Relaxed structures from a DFT study of a free-standing 1.83 nm thick (100) film of Nb (Im-3m); 11 atomic layers

They can include metastable forms, forms that only their symmetry keeps from distorting, and reference structures, such as a clean host or a free molecule. Many lattices were held, and may come from another functional.

A bulk crystal (Nb), relaxed in r2SCAN with the lattice free:
{"group": "Im-3m", "cell": {"a": 3.32}, "sites": [["Nb", "2a", 0, 0, 0]]}

A bulk crystal (Nb), relaxed in PBEsol with the lattice free:
{"group": "Im-3m", "cell": {"a": 3.285}, "sites": [["Nb", "2a", 0, 0, 0]]}

A bulk crystal (Nb), relaxed in RPBE with the lattice free:
{"group": "Im-3m", "cell": {"a": 3.34}, "sites": [["Nb", "2a", 0, 0, 0]]}

A film (11 Nb atoms), relaxed in PBEsol:
11
Lattice="3.3199 0 0 0 3.3199 0 0 0 31.6" pbc="T T F"
Nb 0 0 7.865
Nb 1.66 1.66 9.278
Nb 0 0 10.897
Nb 1.66 1.66 12.581
Nb 0 0 14.156
Nb 1.66 1.66 15.8
Nb 0 0 17.444
Nb 1.66 1.66 19.019
Nb 0 0 20.703
Nb 1.66 1.66 22.322
Nb 0 0 23.735

A film (11 Nb atoms), relaxed in r2SCAN:
11
Lattice="3.3199 0 0 0 3.3199 0 0 0 31.6" pbc="T T F"
Nb 0 0 7.697
Nb 1.66 1.66 9.139
Nb 0 0 10.795
Nb 1.66 1.66 12.511
Nb 0 0 14.12
Nb 1.66 1.66 15.8
Nb 0 0 17.48
Nb 1.66 1.66 19.089
Nb 0 0 20.805
Nb 1.66 1.66 22.461
Nb 0 0 23.903
